Relaxed structures from a DFT study of V on Si's site at the 30° Shockley partial in Si (Fd-3m)

They can include metastable forms and reference structures, such as a clean host or a free molecule. Learned potentials proposed many of the starting structures, and made any amorphous part.

The defect in the perfect supercell (Si575V, charge -1, net moment 2 μB), relaxed in r2SCAN:
576
Lattice="20.0042 -18.8602 0 20.0042 18.8602 0 0 0 15.3993" pbc="T T T"
Si 20.003 -16.504 0
Si 22.225 -15.716 0
Si 15.558 -13.364 0
Si 22.228 -13.358 0.001
Si 17.781 -12.575 0
Si 24.451 -12.571 0.001
Si 11.113 -10.218 0
Si 17.783 -10.216 0
Si 24.451 -10.212 0.001
Si 13.336 -9.431 0
Si 20.006 -9.43 0
Si 26.671 -9.419 0.007
Si 13.337 -7.073 0
Si 20.009 -7.072 0
Si 8.889 -6.286 0
Si 15.56 -6.286 0
Si 22.233 -6.286 -0.001
Si 8.89 -3.928 0
Si 15.56 -3.928 0
Si 22.233 -3.928 0
Si 28.911 -3.942 -0.001
Si 4.442 -3.142 0
Si 11.113 -3.141 0
Si 17.783 -3.143 0
Si 24.457 -3.145 -0.001
Si 4.445 -0.784 0
Si 11.113 -0.783 0
Si 17.783 -0.785 0
Si 24.453 -0.787 0
Si 6.668 0.003 0
Si 13.336 0.005 0
Si 20.006 0.001 0
Si 26.677 -0.004 -0.001
Si 33.339 2.346 -0.001
Si 6.67 2.362 0
Si 13.335 2.363 0
Si 20.004 2.359 0
Si 26.674 2.354 0
Si 22.227 3.144 0
Si 28.898 3.138 -0.001
Si 35.561 3.138 -0.001
Si 8.894 3.151 0.001
Si 8.898 5.511 0.002
Si 22.226 5.502 0
Si 28.895 5.496 0
Si 17.779 6.294 -0.001
Si 24.449 6.287 0
Si 31.118 6.284 0
Si 24.447 8.645 0
Si 19.998 9.434 -0.001
Si 26.671 9.43 0
Si 26.67 11.788 0
Si 22.22 12.574 0
Si 22.223 14.932 0
Si 19.999 18.859 0
Si 13.386 9.473 0.089
Si 18.891 -15.718 1.925
Si 18.893 -13.36 1.925
Si 25.564 -13.356 1.925
Si 14.447 -12.576 1.925
Si 21.115 -12.573 1.925
Si 14.448 -10.217 1.925
Si 21.117 -10.215 1.926
Si 27.794 -10.209 1.924
Si 10.002 -9.431 1.925
Si 16.671 -9.43 1.925
Si 23.34 -9.427 1.926
Si 30.012 -9.403 1.918
Si 10.001 -7.073 1.925
Si 16.672 -7.072 1.925
Si 23.35 -7.069 1.923
Si 30.015 -7.049 1.914
Si 12.225 -6.286 1.925
Si 18.896 -6.287 1.924
Si 25.578 -6.288 1.915
Si 32.248 -6.301 1.863
Si 5.555 -3.929 1.925
Si 12.225 -3.928 1.925
Si 18.896 -3.929 1.924
Si 25.57 -3.93 1.923
Si 32.222 -3.942 1.913
Si 34.445 -3.153 1.915
Si 7.778 -3.143 1.925
Si 14.448 -3.141 1.925
Si 21.119 -3.143 1.924
Si 27.794 -3.148 1.917
Si 1.108 -0.787 1.924
Si 7.779 -0.785 1.925
Si 14.447 -0.783 1.925
Si 21.118 -0.785 1.925
Si 27.788 -0.79 1.924
Si 34.449 -0.795 1.923
Si 3.331 0 1.925
Si 10.001 0.002 1.925
Si 16.67 0.003 1.924
Si 23.341 -0.001 1.924
Si 30.012 -0.009 1.919
Si 36.67 -0.004 1.923
Si 30.007 2.35 1.924
Si 3.334 2.358 1.925
Si 10.002 2.359 1.926
Si 16.669 2.362 1.923
Si 23.339 2.357 1.925
Si 36.673 2.354 1.924
Si 5.557 3.146 1.925
Si 18.892 3.147 1.925
Si 25.562 3.143 1.924
Si 32.229 3.138 1.923
Si 12.222 3.152 1.923
Si 12.219 5.511 1.92
Si 18.89 5.505 1.923
Si 25.561 5.5 1.925
Si 32.229 5.496 1.924
Si 7.782 6.294 1.925
Si 14.45 6.268 1.931
Si 21.113 6.289 1.925
Si 27.784 6.285 1.924
Si 21.111 8.647 1.923
Si 27.783 8.643 1.925
Si 16.675 9.442 1.925
Si 23.335 9.431 1.925
Si 16.64 11.8 1.903
Si 23.333 11.789 1.925
Si 18.873 12.572 1.92
Si 25.557 12.574 1.925
Si 18.885 14.93 1.921
Si 21.109 15.715 1.924
Si 14.469 8.617 1.966
Si 20.003 -16.503 3.85
Si 22.226 -15.716 3.85
Si 15.559 -13.361 3.85
Si 22.229 -13.358 3.85
Si 17.781 -12.573 3.85
Si 24.451 -12.57 3.85
Si 11.113 -10.218 3.85
Si 24.455 -10.212 3.849
Si 13.336 -9.43 3.85
Si 26.678 -9.425 3.848
Si 13.337 -7.072 3.85
Si 20.009 -7.071 3.849
Si 26.681 -7.067 3.848
Si 15.56 -6.286 3.85
Si 22.234 -6.286 3.848
Si 28.904 -6.283 3.844
Si 8.89 -3.929 3.85
Si 15.56 -3.927 3.85
Si 22.232 -3.928 3.849
Si 28.898 -3.926 3.849
Si 35.556 -3.93 3.845
Si 4.442 -3.143 3.85
Si 17.784 -3.143 3.849
Si 24.455 -3.145 3.847
Si 31.123 -3.149 3.842
Si 4.444 -0.785 3.85
Si 17.783 -0.786 3.848
Si 24.453 -0.787 3.849
Si 31.117 -0.792 3.848
Si 37.783 -0.788 3.849
Si 6.667 0.001 3.85
Si 13.335 0.004 3.85
Si 20.006 0.001 3.85
Si 26.676 -0.002 3.848
Si 33.34 -0.005 3.848
Si 6.668 2.359 3.85
Si 13.334 2.363 3.849
Si 20.004 2.359 3.85
Si 26.673 2.356 3.85
Si 33.34 2.353 3.849
Si 22.228 3.144 3.85
Si 28.896 3.141 3.849
Si 35.562 3.141 3.85
Si 8.892 5.505 3.85
Si 22.226 5.502 3.849
Si 28.895 5.499 3.85
Si 11.113 6.296 3.849
Si 17.78 6.29 3.85
Si 24.449 6.287 3.85
Si 31.118 6.284 3.849
Si 24.448 8.645 3.849
Si 11.11 8.653 3.845
Si 26.671 9.43 3.85
Si 13.325 11.801 3.825
Si 19.993 11.791 3.846
Si 26.669 11.788 3.85
Si 15.551 12.572 3.845
Si 22.218 12.574 3.849
Si 22.222 14.931 3.849
Si 17.775 15.714 3.848
Si 20.001 18.859 3.85
Si 17.783 -10.216 3.85
Si 20.006 -9.429 3.85
Si 8.889 -6.287 3.85
Si 11.113 -3.142 3.85
Si 11.113 -0.784 3.85
Si 8.89 3.147 3.85
Si 15.561 3.139 3.854
Si 15.561 5.494 3.857
Si 17.78 8.649 3.851
Si 13.331 9.443 3.856
Si 20.003 9.433 3.85
Si 18.892 -15.717 5.775
Si 18.894 -13.359 5.775
Si 25.562 -13.357 5.775
Si 14.447 -12.574 5.775
Si 21.117 -12.572 5.775
Si 14.448 -10.216 5.775
Si 21.119 -10.214 5.775
Si 27.787 -10.211 5.775
Si 10.002 -9.431 5.775
Si 16.671 -9.429 5.775
Si 23.343 -9.428 5.775
Si 30.008 -9.422 5.775
Si 10.001 -7.073 5.775
Si 16.673 -7.071 5.775
Si 23.344 -7.07 5.775
Si 30.009 -7.064 5.775
Si 12.225 -6.287 5.775
Si 18.897 -6.286 5.775
Si 25.568 -6.286 5.775
Si 32.235 -6.291 5.775
Si 5.554 -3.929 5.775
Si 12.225 -3.929 5.775
Si 18.895 -3.928 5.775
Si 25.565 -3.928 5.775
Si 32.226 -3.932 5.774
Si 7.777 -3.143 5.775
Si 14.447 -3.141 5.775
Si 21.119 -3.143 5.775
Si 27.788 -3.143 5.775
Si 34.449 -3.148 5.775
Si 1.109 -0.786 5.775
Si 7.779 -0.785 5.775
Si 14.447 -0.783 5.775
Si 21.118 -0.785 5.775
Si 27.785 -0.786 5.775
Si 34.449 -0.79 5.774
Si 3.332 0 5.775
Si 10.001 0.002 5.775
Si 16.673 -0.004 5.775
Si 23.341 -0.001 5.775
Si 30.009 -0.003 5.774
Si 36.672 -0.003 5.775
Si 3.334 2.358 5.775
Si 10.002 2.36 5.775
Si 16.673 2.351 5.775
Si 23.339 2.357 5.775
Si 30.006 2.354 5.774
Si 36.673 2.355 5.775
Si 5.556 3.146 5.775
Si 12.224 3.149 5.775
Si 18.893 3.145 5.775
Si 25.562 3.143 5.775
Si 32.229 3.14 5.775
Si 12.223 5.507 5.775
Si 18.892 5.504 5.775
Si 25.56 5.501 5.775
Si 32.229 5.498 5.775
Si 7.78 6.292 5.775
Si 14.445 6.292 5.775
Si 21.115 6.289 5.775
Si 27.783 6.286 5.775
Si 21.114 8.647 5.775
Si 27.782 8.644 5.775
Si 14.445 8.651 5.775
Si 16.668 9.436 5.775
Si 23.337 9.431 5.775
Si 16.66 11.793 5.775
Si 23.332 11.789 5.775
Si 18.885 12.574 5.775
Si 25.556 12.573 5.775
Si 18.887 14.932 5.775
Si 21.11 15.716 5.775
Si 20.003 -16.503 7.7
Si 22.226 -15.716 7.7
Si 15.559 -13.361 7.7
Si 22.229 -13.358 7.7
Si 17.781 -12.573 7.7
Si 24.451 -12.57 7.7
Si 11.113 -10.218 7.7
Si 17.783 -10.216 7.7
Si 24.455 -10.212 7.7
Si 13.336 -9.43 7.7
Si 20.006 -9.429 7.699
Si 26.678 -9.425 7.702
Si 13.337 -7.072 7.7
Si 20.009 -7.071 7.7
Si 26.68 -7.067 7.702
Si 8.889 -6.287 7.7
Si 15.56 -6.286 7.7
Si 22.234 -6.286 7.702
Si 28.904 -6.283 7.706
Si 8.89 -3.929 7.7
Si 15.56 -3.927 7.7
Si 22.231 -3.928 7.7
Si 28.898 -3.926 7.701
Si 35.556 -3.93 7.704
Si 4.442 -3.143 7.7
Si 11.113 -3.142 7.7
Si 17.784 -3.143 7.701
Si 24.455 -3.145 7.702
Si 31.123 -3.149 7.706
Si 4.444 -0.785 7.7
Si 11.113 -0.784 7.7
Si 17.783 -0.786 7.702
Si 24.453 -0.787 7.7
Si 31.117 -0.791 7.7
Si 37.783 -0.788 7.701
Si 6.667 0.002 7.7
Si 13.335 0.004 7.701
Si 20.006 0.001 7.7
Si 26.676 -0.001 7.701
Si 33.34 -0.005 7.701
Si 6.668 2.36 7.7
Si 13.334 2.363 7.701
Si 20.004 2.359 7.701
Si 26.673 2.356 7.7
Si 33.34 2.353 7.7
Si 8.89 3.147 7.7
Si 15.56 3.14 7.697
Si 22.228 3.144 7.7
Si 28.896 3.141 7.7
Si 35.562 3.141 7.7
Si 8.892 5.505 7.7
Si 15.561 5.495 7.694
Si 22.226 5.502 7.701
Si 28.895 5.499 7.7
Si 11.113 6.296 7.701
Si 17.78 6.291 7.7
Si 24.449 6.287 7.7
Si 31.118 6.284 7.7
Si 17.78 8.649 7.7
Si 24.448 8.645 7.701
Si 11.11 8.653 7.706
Si 13.331 9.444 7.695
Si 20.003 9.434 7.7
Si 26.671 9.43 7.7
Si 13.325 11.802 7.726
Si 19.993 11.791 7.704
Si 26.67 11.788 7.7
Si 15.551 12.573 7.705
Si 22.218 12.574 7.701
Si 22.223 14.931 7.7
Si 17.775 15.714 7.701
Si 20.001 18.859 7.7
Si 18.891 -15.718 9.625
Si 18.893 -13.36 9.625
Si 25.564 -13.356 9.625
Si 14.447 -12.575 9.625
Si 21.116 -12.572 9.624
Si 14.448 -10.217 9.625
Si 21.117 -10.214 9.624
Si 27.794 -10.208 9.626
Si 10.002 -9.431 9.625
Si 16.671 -9.43 9.625
Si 23.34 -9.427 9.624
Si 30.013 -9.403 9.633
Si 10.001 -7.073 9.625
Si 16.672 -7.072 9.625
Si 23.35 -7.069 9.627
Si 30.015 -7.049 9.636
Si 12.225 -6.286 9.625
Si 18.896 -6.287 9.625
Si 25.578 -6.288 9.635
Si 5.555 -3.929 9.625
Si 12.225 -3.928 9.625
Si 18.896 -3.929 9.625
Si 25.57 -3.93 9.626
Si 32.222 -3.942 9.635
Si 34.445 -3.152 9.634
Si 7.778 -3.143 9.625
Si 14.448 -3.141 9.625
Si 21.119 -3.143 9.625
Si 27.794 -3.147 9.632
Si 1.108 -0.787 9.626
Si 7.779 -0.785 9.625
Si 14.447 -0.783 9.625
Si 21.118 -0.785 9.625
Si 27.788 -0.79 9.625
Si 34.449 -0.795 9.626
Si 3.331 0 9.625
Si 10.002 0.002 9.625
Si 16.67 0.004 9.626
Si 23.341 -0.001 9.625
Si 30.011 -0.008 9.629
Si 36.67 -0.004 9.626
Si 3.334 2.358 9.625
Si 10.002 2.36 9.625
Si 16.669 2.362 9.627
Si 23.339 2.357 9.625
Si 30.007 2.351 9.624
Si 36.673 2.354 9.625
Si 5.557 3.146 9.625
Si 18.892 3.147 9.626
Si 25.563 3.143 9.625
Si 32.229 3.138 9.626
Si 12.222 3.152 9.627
Si 12.219 5.512 9.63
Si 18.89 5.505 9.627
Si 25.561 5.5 9.625
Si 32.229 5.496 9.625
Si 7.782 6.294 9.625
Si 14.45 6.269 9.62
Si 21.113 6.29 9.625
Si 27.784 6.285 9.625
Si 14.468 8.619 9.586
Si 21.111 8.647 9.627
Si 27.783 8.643 9.625
Si 16.676 9.443 9.626
Si 23.335 9.431 9.625
Si 16.64 11.8 9.648
Si 23.333 11.789 9.625
Si 18.873 12.572 9.63
Si 25.557 12.574 9.625
Si 18.885 14.93 9.628
Si 21.109 15.715 9.625
Si 32.248 -6.3 9.687
Si 20.003 -16.504 11.55
Si 22.225 -15.716 11.55
Si 15.558 -13.363 11.55
Si 22.228 -13.358 11.549
Si 17.781 -12.575 11.55
Si 24.451 -12.571 11.549
Si 11.113 -10.218 11.55
Si 17.783 -10.216 11.549
Si 24.451 -10.212 11.549
Si 13.336 -9.431 11.55
Si 20.006 -9.43 11.55
Si 26.671 -9.419 11.543
Si 13.337 -7.073 11.55
Si 8.889 -6.286 11.55
Si 15.56 -6.286 11.55
Si 8.89 -3.928 11.55
Si 15.56 -3.928 11.55
Si 4.442 -3.142 11.549
Si 11.113 -3.141 11.55
Si 17.783 -3.143 11.55
Si 4.445 -0.784 11.55
Si 11.113 -0.783 11.55
Si 17.783 -0.785 11.55
Si 24.453 -0.787 11.55
Si 6.668 0.003 11.549
Si 13.336 0.005 11.55
Si 20.006 0.001 11.55
Si 6.67 2.362 11.549
Si 20.004 2.359 11.55
Si 26.674 2.354 11.55
Si 22.227 3.144 11.55
Si 8.894 3.151 11.549
Si 8.898 5.511 11.548
Si 22.226 5.502 11.55
Si 24.449 6.287 11.55
Si 31.118 6.284 11.55
Si 24.447 8.645 11.55
Si 26.671 9.43 11.55
Si 13.386 9.476 11.463
Si 26.67 11.788 11.55
Si 22.22 12.574 11.55
Si 22.223 14.932 11.55
Si 20.009 -7.072 11.55
Si 26.709 -7.061 11.559
Si 22.233 -6.286 11.55
Si 28.946 -6.3 11.597
Si 22.233 -3.928 11.55
Si 28.911 -3.941 11.55
Si 35.553 -3.941 11.561
Si 31.14 -3.176 11.584
Si 24.457 -3.145 11.551
Si 31.12 -0.812 11.552
Si 37.782 -0.79 11.551
Si 26.677 -0.004 11.551
Si 33.338 -0.014 11.554
Si 33.339 2.346 11.55
Si 13.335 2.363 11.55
Si 28.898 3.138 11.55
Si 35.561 3.138 11.55
Si 15.557 3.152 11.553
Si 15.555 5.511 11.557
Si 28.895 5.496 11.55
Si 11.119 6.316 11.56
Si 17.779 6.294 11.551
Si 11.118 8.678 11.559
Si 17.773 8.652 11.556
Si 19.998 9.435 11.552
Si 19.995 11.792 11.552
Si 15.49 12.56 11.567
Si 17.769 15.713 11.551
Si 19.999 18.859 11.55
Si 13.235 11.873 11.721
Si 18.89 -15.718 13.475
Si 18.894 -13.36 13.475
Si 25.554 -13.367 13.475
Si 14.447 -12.576 13.474
Si 21.116 -12.572 13.475
Si 14.448 -10.218 13.474
Si 21.118 -10.215 13.475
Si 27.739 -10.245 13.475
Si 10.002 -9.431 13.475
Si 16.67 -9.43 13.475
Si 23.341 -9.427 13.475
Si 29.905 -9.387 13.475
Si 10.001 -7.073 13.475
Si 16.672 -7.072 13.475
Si 23.349 -7.069 13.475
Si 30.203 -6.994 13.474
Si 12.224 -6.286 13.475
Si 18.896 -6.286 13.475
Si 25.574 -6.288 13.475
Si 32.23 -4.06 13.472
Si 5.555 -3.928 13.475
Si 12.225 -3.928 13.475
Si 18.896 -3.928 13.475
Si 25.572 -3.93 13.474
Si 27.798 -3.152 13.474
Si 34.41 -3.176 13.474
Si 7.778 -3.142 13.475
Si 14.447 -3.141 13.475
Si 21.119 -3.143 13.475
Si 1.108 -0.787 13.474
Si 7.779 -0.783 13.475
Si 14.447 -0.783 13.475
Si 21.118 -0.785 13.475
Si 27.788 -0.794 13.474
Si 34.447 -0.812 13.474
Si 3.33 -0.002 13.475
Si 10.002 0.004 13.475
Si 16.671 0.002 13.475
Si 23.341 -0.001 13.474
Si 30.013 -0.014 13.474
Si 36.666 -0.007 13.474
Si 30.008 2.346 13.474
Si 3.33 2.354 13.475
Si 10.003 2.363 13.475
Si 16.67 2.359 13.475
Si 23.339 2.357 13.475
Si 36.673 2.351 13.474
Si 5.552 3.138 13.475
Si 18.893 3.146 13.475
Si 25.563 3.142 13.475
Si 32.229 3.137 13.474
Si 12.224 3.151 13.475
Si 12.224 5.509 13.475
Si 18.891 5.505 13.475
Si 25.561 5.5 13.475
Si 32.229 5.495 13.474
Si 7.773 6.267 13.475
Si 14.434 6.315 13.475
Si 21.114 6.289 13.475
Si 27.784 6.285 13.474
Si 21.112 8.647 13.475
Si 27.783 8.643 13.475
Si 14.435 8.678 13.475
Si 23.335 9.432 13.475
Si 16.657 9.456 13.475
V 12.225 10.403 13.475
Si 16.651 11.81 13.475
Si 23.333 11.79 13.475
Si 18.878 12.576 13.475
Si 25.557 12.574 13.475
Si 18.887 14.933 13.474
Si 21.109 15.716 13.474
Si 13.236 11.867 15.232
Si 26.709 -7.061 15.39
Si 28.946 -6.301 15.351
Si 35.553 -3.942 15.388
Si 31.141 -3.179 15.362
Si 31.12 -0.814 15.396
Si 37.782 -0.79 15.397
Si 33.338 -0.014 15.395
Si 15.557 3.151 15.396
Si 15.555 5.511 15.393
Si 11.119 6.315 15.389
Si 11.118 8.678 15.391
Si 17.773 8.652 15.393
Si 19.995 11.792 15.398
Si 15.49 12.56 15.382
Si 17.768 15.713 15.397
